Relaxed structures: I4/mcm TiSb2(101) on Pnma TiSi(001)

4 cells of TiSb2(101) on 5 of TiSi(001), with [010] along [100]; the film is strained by +2.6% and −2.7% in the plane and +0.0% along its normal. The learned potential PET-MAD placed the film on the substrate, for up to three pairs of terminations. DFT then relaxed up to 6 Å on each side of the interface, with the rest of the substrate held and the rest of the film rigid, and the same atoms of each slab alone.

The interface (48 Sb, 50 Si and 74 Ti atoms), relaxed in r2SCAN+rVV10:
172
Lattice="0 6.4998 0 -18.1347 0 0 0 0 38.4" pbc="T T F"
Si -15.416 0.216 6.972
Si -11.789 0.216 6.972
Si -8.162 0.216 6.972
Si -4.535 0.216 6.972
Si -0.908 0.216 6.972
Ti -17.23 1.908 7.071
Ti -13.604 1.908 7.071
Ti -9.977 1.908 7.071
Ti -6.35 1.908 7.071
Ti -2.723 1.908 7.071
Si -15.417 3.554 7.897
Si -11.79 3.554 7.897
Si -8.163 3.554 7.897
Si -4.536 3.554 7.897
Si -0.909 3.554 7.897
Ti -17.23 5.382 8.132
Ti -13.603 5.382 8.132
Ti -9.976 5.382 8.132
Ti -6.349 5.382 8.132
Ti -2.722 5.382 8.132
Ti -15.416 1.163 9.42
Ti -11.789 1.163 9.42
Ti -8.162 1.163 9.42
Ti -4.535 1.163 9.42
Ti -0.908 1.163 9.42
Si -17.229 2.981 9.455
Si -13.602 2.981 9.455
Si -9.975 2.981 9.455
Si -6.348 2.981 9.455
Si -2.721 2.981 9.455
Si -17.229 6.213 10.531
Si -13.602 6.213 10.531
Si -9.975 6.213 10.531
Si -6.348 6.213 10.531
Si -2.721 6.213 10.531
Ti -15.415 4.403 10.58
Ti -11.788 4.403 10.58
Ti -8.161 4.403 10.58
Ti -4.534 4.403 10.58
Ti -0.907 4.403 10.58
Ti -17.228 2.107 11.868
Ti -13.601 2.107 11.868
Ti -9.974 2.107 11.868
Ti -6.347 2.107 11.868
Ti -2.72 2.107 11.868
Si -15.415 0.286 11.95
Si -11.787 0.286 11.95
Si -8.161 0.286 11.95
Si -4.534 0.286 11.95
Si -0.907 0.286 11.95
Si -15.415 3.536 13
Si -11.787 3.536 13
Si -8.161 3.536 13
Si -4.534 3.536 13
Si -0.907 3.536 13
Ti -9.974 5.335 13.043
Ti -13.604 5.347 13.065
Ti -17.225 5.356 13.086
Ti -6.346 5.361 13.1
Ti -2.722 5.365 13.1
Ti -11.796 1.134 14.343
Ti -15.411 1.129 14.371
Ti -8.171 1.139 14.359
Ti -0.888 1.147 14.362
Ti -4.542 1.157 14.382
Si -13.606 2.959 14.4
Si -9.978 2.959 14.412
Si -17.224 2.969 14.461
Si -6.347 2.965 14.483
Si -2.72 2.974 14.466
Si -10.015 6.187 15.424
Si -17.189 6.214 15.522
Si -13.595 6.188 15.484
Si -6.362 6.236 15.538
Si -2.714 6.272 15.506
Ti -11.798 4.347 15.584
Ti -15.388 4.364 15.614
Ti -8.177 4.366 15.587
Ti -4.529 4.425 15.618
Ti -0.908 4.426 15.574
Ti -13.61 2.075 16.725
Ti -9.945 2.062 16.746
Si -8.242 0.232 16.927
Ti -17.231 2.088 16.86
Ti -2.704 2.188 16.899
Si -11.822 0.298 17
Si -4.545 0.338 17.019
Si -0.876 0.303 16.976
Ti -6.402 2.123 16.955
Si -15.339 0.302 17.07
Ti -10.109 5.137 17.815
Si -11.817 3.145 17.956
Si -15.325 3.259 18.014
Ti -17.067 5.228 17.987
Ti -13.583 5.167 17.984
Ti -2.682 5.386 17.957
Si -4.607 3.605 18.079
Si -0.78 3.558 18.068
Ti -6.465 5.37 18.07
Si -8.252 3.487 18.177
Ti -4.533 1.335 19.42
Sb -17.022 1.079 19.625
Sb -7.246 1.067 19.659
Ti -13.462 2.239 19.889
Sb -2.673 3.406 19.982
Sb -11.756 4.669 19.982
Ti -8.909 5.311 20.243
Sb -2.158 0.336 20.272
Sb -10.675 1.089 20.309
Ti -0.247 4.996 20.346
Sb -15.486 4.372 20.402
Sb -6.171 4.143 20.587
Sb -13.778 6.431 21.702
Sb -9.197 3.013 21.881
Sb -4.679 6.182 21.919
Sb -0.185 2.885 22.06
Ti -15.587 2.045 22.201
Ti -6.396 1.965 22.314
Ti -2.055 5.105 22.51
Ti -10.97 5.335 22.474
Sb -12.807 3.04 22.693
Sb -17.327 6.207 22.729
Sb -8.19 6.264 22.771
Sb -3.816 2.951 22.971
Sb -2.123 0.978 24.14
Sb -11.245 1.067 24.118
Sb -15.738 4.251 24.085
Sb -6.702 4.259 24.151
Ti -17.489 1.966 24.534
Ti -8.448 2.001 24.527
Ti -13.008 5.268 24.516
Ti -3.95 5.25 24.628
Sb -14.756 1.015 24.969
Sb -5.688 1.015 24.969
Sb -10.222 4.265 24.969
Sb -1.155 4.265 24.969
Sb -13.155 2.981 26.299
Sb -4.087 2.981 26.299
Sb -17.688 6.231 26.299
Sb -8.621 6.231 26.299
Ti -10.405 1.991 26.753
Ti -1.337 1.991 26.753
Ti -14.938 5.241 26.753
Ti -5.871 5.241 26.753
Sb -16.712 2.978 27.152
Sb -7.645 2.978 27.152
Sb -12.178 6.228 27.152
Sb -3.111 6.228 27.152
Sb -15.158 0.987 28.459
Sb -6.091 0.987 28.459
Sb -10.625 4.237 28.459
Sb -1.557 4.237 28.459
Ti -12.438 2.012 28.87
Ti -3.371 2.012 28.87
Ti -16.972 5.262 28.87
Ti -7.904 5.262 28.87
Sb -9.686 1.086 29.505
Sb -0.619 1.086 29.505
Sb -14.22 4.336 29.505
Sb -5.152 4.336 29.505
Sb -16.966 3.081 30.844
Sb -7.898 3.081 30.844
Sb -12.432 6.331 30.844
Sb -3.365 6.331 30.844
Ti -14.279 1.907 30.976
Ti -5.212 1.907 30.976
Ti -9.746 5.157 30.976
Ti -0.678 5.157 30.976
Sb -11.799 3.088 31.488
Sb -2.732 3.088 31.488
Sb -16.333 6.338 31.488
Sb -7.266 6.338 31.488

The strained slab of I4/mcm TiSb2(101) alone (48 Sb and 24 Ti atoms), relaxed in r2SCAN+rVV10:
72
Lattice="0 6.4998 0 -18.1347 0 0 0 0 25.6" pbc="T T F"
Sb -16.192 0.923 6.933
Sb -7.126 0.924 6.934
Sb -11.66 4.173 6.934
Sb -2.591 4.173 6.934
Ti -13.733 2.088 7.46
Ti -4.666 2.088 7.461
Ti -9.199 5.338 7.461
Ti -0.132 5.338 7.461
Sb -11.037 0.894 7.634
Sb -1.97 0.894 7.634
Sb -15.571 4.144 7.634
Sb -6.503 4.144 7.634
Sb -9.237 2.909 8.877
Sb -0.171 2.91 8.877
Sb -13.771 6.159 8.877
Sb -4.704 6.16 8.877
Ti -15.566 1.956 9.582
Ti -6.499 1.957 9.582
Ti -11.033 5.207 9.583
Ti -1.966 5.207 9.582
Sb -12.85 2.993 9.981
Sb -3.783 2.993 9.981
Sb -17.383 6.243 9.981
Sb -8.316 6.243 9.981
Sb -11.282 0.999 11.301
Sb -2.215 1 11.301
Sb -15.816 4.25 11.3
Sb -6.749 4.25 11.301
Ti -17.595 2.002 11.698
Ti -8.528 2.002 11.698
Ti -13.062 5.252 11.698
Ti -3.994 5.252 11.698
Sb -14.806 1.018 12.132
Sb -5.739 1.018 12.132
Sb -10.272 4.268 12.132
Sb -1.205 4.268 12.132
Sb -13.205 2.984 13.462
Sb -4.137 2.984 13.462
Sb -17.738 6.234 13.462
Sb -8.671 6.234 13.462
Ti -10.455 1.994 13.915
Ti -1.388 1.994 13.915
Ti -14.989 5.244 13.915
Ti -5.921 5.244 13.915
Sb -16.762 2.981 14.315
Sb -7.695 2.981 14.315
Sb -12.228 6.231 14.315
Sb -3.161 6.231 14.315
Sb -15.209 0.99 15.622
Sb -6.141 0.99 15.622
Sb -10.675 4.24 15.622
Sb -1.608 4.24 15.622
Ti -12.488 2.015 16.032
Ti -3.421 2.015 16.032
Ti -17.022 5.265 16.032
Ti -7.954 5.265 16.032
Sb -9.736 1.089 16.668
Sb -0.669 1.089 16.668
Sb -14.27 4.339 16.668
Sb -5.202 4.339 16.668
Sb -17.016 3.084 18.006
Sb -7.949 3.084 18.006
Sb -12.482 6.334 18.006
Sb -3.415 6.334 18.006
Ti -14.329 1.91 18.138
Ti -5.262 1.91 18.138
Ti -9.796 5.16 18.138
Ti -0.729 5.16 18.138
Sb -11.85 3.091 18.651
Sb -2.782 3.091 18.651
Sb -16.383 6.341 18.651
Sb -7.316 6.341 18.651
